Relaxed point defects in NdNi6Ge4 (P-6m2)

Each is one defect in a periodic cell, named by the atoms that it adds and removes. Nearby atoms may have rearranged, and its site needn't be the most stable one. Unless it was free, the lattice is the bulk crystal's, which may come from another functional.

One interstitial N atom (Ge24NNd6Ni36), relaxed in r2SCAN with the lattice free:
67
Lattice="6.7961 0.0225 7.6566 -3.38 5.8542 7.6578 -3.4175 -5.8744 7.6566" pbc="T T T"
Nd 0.007 0.009 3.832
Ge 0.059 -2.306 5.691
Ni -2.097 -1.205 5.722
Ni 2.135 -1.195 5.745
Ge -1.978 1.217 5.686
Ge 1.996 1.162 5.74
Ni 0.024 2.459 5.741
Nd -3.416 -5.842 7.652
Ni -1.331 -3.089 7.653
Ni 1.302 -3.126 7.658
N -2.034 -1.167 7.657
Nd -0.009 0.002 7.657
Ni -3.347 0.402 7.661
Ni 3.374 0.415 7.65
Ni -2.062 2.701 7.656
Ni 2.04 2.725 7.664
Ge -1.436 -4.707 9.577
Ni -3.427 -3.443 9.625
Ge 0.059 -2.311 9.628
Ni -2.098 -1.203 9.592
Ni 2.135 -1.198 9.573
Ni 4.689 -1.213 9.558
Ge 4.799 1.138 9.587
Ge -1.974 1.215 9.623
Ge 1.998 1.159 9.574
Ni 0.027 2.457 9.569
Ge -3.374 3.592 9.56
Ni -1.268 4.664 9.573
Ni -0.016 -5.416 11.475
Ni 1.335 -3.154 11.505
Ni -1.322 -3.147 11.486
Ge -3.391 -1.935 11.495
Ge 3.419 -1.936 11.475
Nd 0.004 0.012 11.482
Ni -3.372 0.461 11.499
Ni 3.403 0.462 11.484
Ni -4.673 2.715 11.473
Ni -2.024 2.742 11.486
Ni 2.091 2.727 11.495
Ni 4.726 2.767 11.466
Ge 0.034 3.93 11.486
Ni 2.094 -1.213 13.345
Ge 1.379 -4.74 13.382
Ni 3.372 -3.428 13.352
Ge -0.039 -2.276 13.383
Ni -4.689 -1.209 13.4
Ni -2.13 -1.196 13.412
Ge -1.962 1.147 13.412
Ge 1.996 1.143 13.394
Ge -4.807 1.15 13.395
Ni 0.02 2.435 13.398
Ge 3.419 3.61 13.405
Ni 1.308 4.641 13.405
Ni 1.124 -3.245 15.313
Ge 3.1 -2.104 15.313
Ge -3.423 -1.93 15.314
Nd 0.023 -0.004 15.318
Ni -3.422 0.477 15.321
Ni 2.112 2.686 15.308
Ge 0.027 3.888 15.315
Ge -0.043 -2.277 17.245
Ni -2.13 -1.197 17.224
Ge -1.968 1.147 17.224
Ge 2.003 1.15 17.233
Ni 0.018 2.431 17.228
Ni 2.089 -1.207 17.275
Nd 0.01 0.014 19.142
